Relaxed surfaces of Sr5As2O10 (P4212)

Miller indices refer to the conventional cell with roughly a = 6.9 Å, c = 11.0 Å. A slab's termination, or an adsorbate's site, needn't be the most stable one. Unless it was free, the lattice is the bulk crystal's, which may come from another functional.

A (100) slab (8 As, 40 O and 20 Sr atoms), relaxed in r2SCAN with the first 26 atoms held:
68
Lattice="7.0486 0 0 0 11.1122 0 0 0 28.7367" pbc="T T F"
O 1.01 9.427 11.785
O 5.934 3.829 11.925
O 3.524 0.453 12.606
As 0 2.751 12.606
Sr 3.524 2.877 12.606
O 3.524 5.453 12.606
As 0 8.361 12.606
O 1.115 3.829 13.287
O 6.039 9.427 13.427
O 6.228 1.685 13.616
O 0.681 7.284 13.721
Sr 1.354 0 13.96
Sr 5.667 5.556 13.988
Sr 2.142 5.556 14.749
Sr 4.878 0 14.777
O 4.205 3.829 15.015
O 2.703 9.427 15.12
O 2.514 1.685 15.31
O 4.639 7.284 15.45
As 3.524 2.751 16.131
O 0 5.659 16.131
Sr 0 8.235 16.131
As 3.524 8.361 16.131
O 0 10.659 16.131
O 2.409 7.284 16.811
O 4.534 1.685 16.951
O 2.165 7.364 7.082
O 4.901 8.204 7.661
Sr 1.79 4.959 7.801
Sr 4.878 10.77 7.859
O 4.34 3.741 8.083
O 2.005 2.227 8.173
As 3.312 7.925 8.184
O 2.809 9.467 8.722
Sr 0.1 8.097 8.891
As 3.392 2.701 8.997
O 0.237 5.735 9.221
O 6.55 10.405 9.282
O 3.229 6.771 9.43
O 4.135 1.264 9.564
Sr 1.738 0.074 10.094
Sr 5.097 5.348 10.215
O 2.946 3.692 10.318
Sr 1.655 5.729 11.267
Sr 5.486 11.104 11.387
O 6.362 7.329 11.452
O 0.721 1.662 11.552
O 4.245 9.451 17.184
Sr 1.961 0.008 17.35
O 2.837 3.783 17.285
Sr 5.179 5.383 17.47
O 6.47 7.42 18.418
Sr 1.572 5.765 18.521
Sr 5.263 11.038 18.643
O 0.61 9.848 19.173
O 6.753 4.341 19.307
O 3.026 0.707 19.454
O 3.762 5.377 19.515
As 6.916 8.412 19.74
Sr 3.624 3.015 19.846
O 6.334 1.645 20.015
As 6.837 3.187 20.553
O 5.529 8.885 20.564
O 0.816 7.371 20.654
Sr 1.353 0.342 20.878
Sr 5.315 6.153 20.936
O 1.377 2.908 21.075
O 5.689 3.748 21.655

A (100) slab (8 As, 40 O and 20 Sr atoms), relaxed in r2SCAN with the first 26 atoms held:
68
Lattice="7.0486 0 0 0 11.1122 0 0 0 30.3138" pbc="T T F"
O 1.01 9.427 12.574
O 5.934 3.829 12.714
O 3.524 0.453 13.395
As 0 2.751 13.395
Sr 3.524 2.877 13.395
O 3.524 5.453 13.395
As 0 8.361 13.395
O 1.115 3.829 14.076
O 6.039 9.427 14.216
O 6.228 1.685 14.405
O 0.681 7.284 14.51
Sr 1.354 0 14.749
Sr 5.667 5.556 14.777
Sr 2.142 5.556 15.537
Sr 4.878 0 15.565
O 4.205 3.829 15.804
O 2.703 9.427 15.909
O 2.514 1.685 16.098
O 4.639 7.284 16.238
As 3.524 2.751 16.919
O 0 5.659 16.919
Sr 0 8.235 16.919
As 3.524 8.361 16.919
O 0 10.659 16.919
O 2.409 7.284 17.6
O 4.534 1.685 17.74
O 4.335 8.012 8.149
O 4.426 2.984 8.443
Sr 4.392 5.469 8.367
O 1.879 9.339 8.993
O 1.857 1.975 9.256
As 3.177 8.352 9.338
Sr 6.539 8.574 9.483
Sr 6.478 1.935 9.669
As 3.308 2.689 9.693
O 6.164 5.879 9.743
O 2.577 6.816 9.811
O 6.67 10.85 10.165
O 3.018 4.212 10.396
O 4.05 8.98 10.67
O 4.102 1.671 10.804
Sr 1.948 11.027 10.989
Sr 0.897 5.442 11.232
Sr 4.364 6.239 11.52
Sr 5.227 10.726 12.072
O 0.758 1.856 12.172
O 6.37 7.363 12.214
O 2.846 3.749 18.1
O 4.282 9.257 18.142
Sr 1.703 0.386 18.241
Sr 0.839 4.873 18.793
Sr 4.421 5.67 19.082
Sr 5.473 0.085 19.325
O 0.578 9.441 19.51
O 0.526 2.132 19.644
O 6.543 6.9 19.918
O 3.146 0.262 20.149
O 6.101 4.296 20.502
O 2.64 5.233 20.571
As 6.833 8.423 20.621
Sr 2.954 9.177 20.645
Sr 3.015 2.538 20.831
As 6.701 2.761 20.976
O 5.381 9.137 21.057
O 5.403 1.773 21.321
Sr 0.868 5.643 21.946
O 0.901 8.128 21.871
O 0.811 3.1 22.165

A (201) slab (16 As, 80 O and 40 Sr atoms), relaxed in r2SCAN with the first 60 atoms held:
136
Lattice="7.0486 0 0 0 23.3153 0 0 0 29.9191" pbc="T T F"
O 4.639 3.952 11.473
O 1.01 17.695 11.988
O 2.843 0.116 12.141
Sr 0 4.653 12.41
As 3.524 4.774 12.448
As 0 16.431 12.448
O 2.409 3.54 12.771
O 0.821 20.965 12.826
Sr 4.906 1.682 12.917
Sr 5.667 13.34 12.917
O 2.514 9.25 13.007
O 0 6.964 13.143
O 0.681 15.067 13.185
O 4.205 11.382 13.374
O 3.524 19.485 13.417
Sr 1.382 1.452 13.642
Sr 2.142 13.11 13.642
O 6.039 17.199 13.553
O 4.345 5.484 13.733
O 5.934 22.909 13.788
As 3.524 10.018 14.111
As 0 21.675 14.111
Sr 3.524 21.796 14.15
O 6.368 3.018 14.419
Sr 2.17 6.986 14.57
O 4.534 8.754 14.572
Sr 1.354 18.644 14.57
O 4.639 14.544 14.833
O 6.228 20.354 14.752
O 3.524 0.936 14.928
O 0 12.79 14.991
O 1.115 22.497 15.086
O 2.703 16.687 15.167
O 1.01 4.972 15.347
Sr 5.695 6.74 15.349
Sr 4.878 18.397 15.349
O 2.843 10.708 15.5
As 0 3.708 15.808
Sr 0 15.245 15.769
As 3.524 15.366 15.808
O 2.409 14.133 16.131
O 0.821 8.242 16.186
Sr 5.667 0.616 16.277
Sr 4.906 12.274 16.277
O 2.514 19.842 16.366
O 0.681 2.344 16.545
O 0 17.556 16.502
O 4.205 21.975 16.734
O 3.524 6.762 16.776
O 6.039 4.476 16.912
Sr 2.142 0.387 17.002
Sr 1.382 12.044 17.002
O 5.934 10.186 17.148
O 4.345 16.076 17.093
As 0 8.952 17.471
Sr 3.524 9.073 17.509
As 3.524 20.61 17.471
O 6.368 13.61 17.778
O 4.534 19.346 17.931
O 1.115 9.774 18.446
O 3.323 18.574 7.276
O 0.832 6.523 7.544
O 5.743 17.156 7.729
Sr 1.156 17.401 8.118
Sr 0.975 8.962 8.417
As 4.384 17.867 8.388
O 5.441 5.199 8.494
Sr 2.981 20.74 8.544
O 0.798 15.195 8.572
As 7.007 5.814 8.77
O 1.314 11.438 9.018
Sr 5.644 14.881 8.96
O 5.649 12.422 9.336
O 3.524 16.703 9.308
O 2.193 23.07 9.405
O 0.731 4.472 9.535
O 4.814 19.126 9.472
Sr 5.779 2.921 9.612
O 1.481 19.445 9.616
O 2.742 8.843 9.805
O 6.726 7.098 9.874
Sr 4.173 7.079 9.997
As 6.993 11.634 9.99
O 4.261 1.241 10.258
O 6.407 10.048 10.287
Sr 2.055 2.582 10.382
Sr 3.588 11.162 10.535
Sr 1.886 14.691 10.499
O 4.343 21.703 10.475
As 3.411 23.096 10.571
Sr 6.713 19.937 10.933
O 6.285 15.74 11.124
O 0.451 12.446 11.404
Sr 3.159 18.6 11.378
O 0.071 2.259 11.493
O 2.683 5.951 11.59
O 3.501 13.364 11.574
Sr 0.74 8.463 11.677
Sr 4.265 5.263 18.242
O 7.025 0.362 18.345
O 6.207 7.775 18.329
O 3.595 11.467 18.426
O 3.975 1.28 18.515
Sr 6.683 18.442 18.541
O 2.76 21.302 18.795
Sr 3.188 17.105 18.986
As 6.935 13.945 19.348
Sr 0.063 2.564 19.384
O 0.818 15.338 19.444
Sr 5.41 22.35 19.42
Sr 5.579 11.144 19.537
O 2.883 3.678 19.632
O 0.736 12.486 19.661
As 3.469 2.092 19.929
Sr 0.649 6.647 19.922
O 3.201 6.628 20.046
O 6.266 4.883 20.114
Sr 2.255 10.805 20.307
O 5.005 17.596 20.304
O 4.256 9.254 20.385
O 1.289 17.915 20.447
O 5.717 13.971 20.514
O 2.125 1.305 20.583
O 0 20.339 20.611
O 4.839 2.289 20.901
Sr 2.12 22.16 20.959
As 3.483 7.912 21.149
O 4.322 21.847 21.347
O 1.916 8.527 21.425
Sr 6.506 16.301 21.375
Sr 4.499 4.765 21.503
As 0.86 19.175 21.531
Sr 4.68 19.64 21.801
O 2.218 19.885 22.19
O 4.356 7.203 22.375
O 6.847 18.468 22.643

A (101) slab (8 As, 40 O and 20 Sr atoms), relaxed in r2SCAN with the first 30 atoms held:
68
Lattice="7.0486 0 0 0 13.1592 0 0 0 27.2711" pbc="T T F"
O 2.514 9.358 10.836
O 4.205 11.326 11.736
Sr 5.667 0.176 11.793
Sr 2.17 6.771 11.77
O 1.01 4.625 12.007
As 0 3.285 12.129
As 3.524 9.819 12.1
O 4.534 8.479 12.222
Sr 2.142 12.928 12.436
O 0.681 1.778 12.493
Sr 5.695 6.333 12.459
O 6.039 3.745 13.393
O 2.843 10.132 13.619
O 0.821 7.572 13.652
O 0 12.275 13.658
O 3.524 5.991 13.845
O 4.639 0.852 13.953
Sr 1.354 4.883 14.746
O 2.703 2.838 14.823
Sr 4.906 11.447 14.77
Sr 0 1.29 15.037
O 2.409 0.122 15.103
As 3.524 1.397 15.105
As 0 7.931 15.076
Sr 3.524 8.038 15.144
O 5.934 9.206 15.078
Sr 4.878 4.445 15.435
O 6.228 6.49 15.358
Sr 1.382 11.04 15.412
O 1.115 8.476 16.228
O 5.135 6.022 8.143
O 1.593 12.593 8.115
O 0.264 2.954 8.166
O 3.824 9.576 8.337
Sr 5.332 2.093 8.588
Sr 1.834 8.663 8.558
O 2.385 6.269 8.651
O 5.885 12.837 8.659
O 3.537 3.776 8.845
O 0.043 10.353 8.904
Sr 0.223 5.114 9.001
As 3.816 5.433 9.006
As 0.28 12.017 9.001
Sr 3.724 11.742 9.074
Sr 1.89 1.801 9.28
Sr 5.429 8.365 9.48
O 3.598 0.666 10.604
O 4.15 5.875 10.623
O 0.085 7.048 10.568
O 0.631 12.528 10.597
O 6.195 3.029 10.734
O 4.279 1.771 16.594
O 0.007 3.306 16.602
O 6.39 12.11 16.639
O 2.716 5.373 16.753
O 3.558 10.131 16.762
Sr 2.119 2.966 17.541
Sr 5.619 9.589 17.578
O 4.329 7.38 17.764
O 0.934 0.757 17.948
As 3.427 5.973 18.198
As 6.982 12.551 18.2
Sr 5.754 2.404 18.368
Sr 2.214 9.025 18.355
O 0.604 11.017 18.621
O 4.242 4.527 18.651
O 2.277 6.599 19.238
O 5.762 13.122 19.184

A (210) slab (16 As, 80 O and 40 Sr atoms), relaxed in r2SCAN with the first 56 atoms held:
136
Lattice="11.1122 0 0 0 15.7612 0 0 0 29.0669" pbc="T T F"
O 9.427 5.034 11.906
As 2.751 6.304 12.188
As 8.361 6.304 12.188
O 5.659 14.185 12.188
Sr 8.235 14.185 12.188
O 10.659 14.185 12.188
Sr 5.556 0.958 12.466
O 9.427 11.315 12.494
O 1.685 11.569 12.578
O 1.685 7.49 12.724
Sr 5.556 8.158 12.806
O 3.829 9.925 13.071
Sr 0 9.216 13.159
O 3.829 5.612 13.296
Sr 0 0.605 13.524
O 7.284 6.194 13.49
O 7.284 9.731 13.654
O 0.453 3.152 13.764
Sr 2.877 3.152 13.764
O 5.453 3.152 13.764
As 2.751 11.033 13.764
As 8.361 11.033 13.764
O 7.284 12.335 13.874
O 7.284 0.11 14.038
Sr 0 5.699 14.004
O 3.829 0.693 14.233
Sr 0 12.849 14.37
O 3.829 12.141 14.457
Sr 5.556 13.907 14.722
O 1.685 14.575 14.804
O 1.685 10.497 14.95
O 9.427 10.75 15.035
Sr 5.556 5.346 15.062
O 9.427 14.491 15.058
As 2.751 0 15.34
As 8.361 0 15.34
O 5.659 7.881 15.34
Sr 8.235 7.881 15.34
O 10.659 7.881 15.34
O 9.427 1.271 15.623
O 9.427 5.011 15.646
Sr 5.556 10.415 15.618
O 1.685 5.265 15.73
O 1.685 1.186 15.877
Sr 5.556 1.854 15.958
O 3.829 3.621 16.224
Sr 0 2.912 16.311
O 3.829 15.068 16.448
O 7.284 15.651 16.642
Sr 0 10.062 16.676
As 2.751 4.728 16.916
As 8.361 4.728 16.916
O 0.453 12.609 16.916
Sr 2.877 12.609 16.916
O 5.453 12.609 16.916
O 7.284 6.03 17.027
O 3.752 13.439 7.862
O 7.359 13.539 7.855
Sr 0.007 3.198 7.985
Sr 0.306 10.487 8.146
O 2.707 10.732 8.218
O 9.356 11.527 8.63
As 2.951 12.335 8.787
O 10.48 5.105 8.924
O 9.141 2.175 9.021
As 8.4 12.905 8.969
O 5.862 5.19 9.13
O 1.321 12.788 9.148
Sr 8.065 4.589 9.251
Sr 5.611 7.469 9.316
O 1.613 2.345 9.424
O 9.576 13.981 9.58
Sr 5.442 14.332 9.576
O 3.399 0.218 9.912
O 0.53 9.283 10.16
O 3.819 12.146 10.245
Sr 0.384 15.159 10.198
O 7.28 0.265 10.402
As 8.332 1.57 10.423
Sr 0.009 6.903 10.38
O 7.439 12.595 10.362
As 2.676 1.577 10.528
Sr 2.994 9.718 10.64
O 5.363 9.317 10.744
O 7.421 6.59 10.834
O 7.378 2.876 10.946
Sr 10.883 12.096 10.877
O 3.731 6.946 10.975
O 3.778 2.592 11.306
Sr 5.424 4.358 11.335
O 9.629 1.211 11.467
Sr 11.083 3.293 11.454
O 1.545 1.162 11.741
O 1.643 5.131 11.66
Sr 5.695 11.634 11.685
O 9.499 7.537 12.486
O 7.311 3.378 16.897
O 7.235 9.673 17.261
Sr 0.117 6.718 17.549
O 4.063 10.064 17.534
O 3.75 5.853 17.672
Sr 5.403 7.759 17.767
O 1.795 3.929 18.041
O 1.905 8.306 18.013
O 9.158 7.915 18.077
Sr 5.48 14.618 18.095
O 9.289 4.717 18.35
Sr 0.75 15.662 18.382
O 10.7 1.916 18.515
As 8.381 9.374 18.488
Sr 8.368 1.421 18.559
As 2.797 9.626 18.604
O 9.564 10.528 18.601
O 1.756 10.919 18.709
Sr 5.506 4.056 18.891
Sr 5.84 11.44 19.106
O 3.26 15.72 19.071
Sr 10.902 12.461 19.188
O 4.077 13.152 19.496
O 9.726 14.694 19.544
O 7.116 15.352 19.57
O 5.732 6.162 19.748
Sr 0.127 3.803 19.791
O 7.403 9.038 19.821
O 0.706 6.018 19.864
Sr 7.969 6.592 19.899
O 3.661 9.061 19.937
O 6.594 2.385 19.989
Sr 2.88 6.752 19.981
O 7.813 12.732 19.961
O 1.549 14.021 20.214
As 3.187 14.448 20.219
As 8.259 14.312 20.336
Sr 6.072 0.583 21.467
O 3.989 14.981 21.591
O 8.099 14.839 21.914
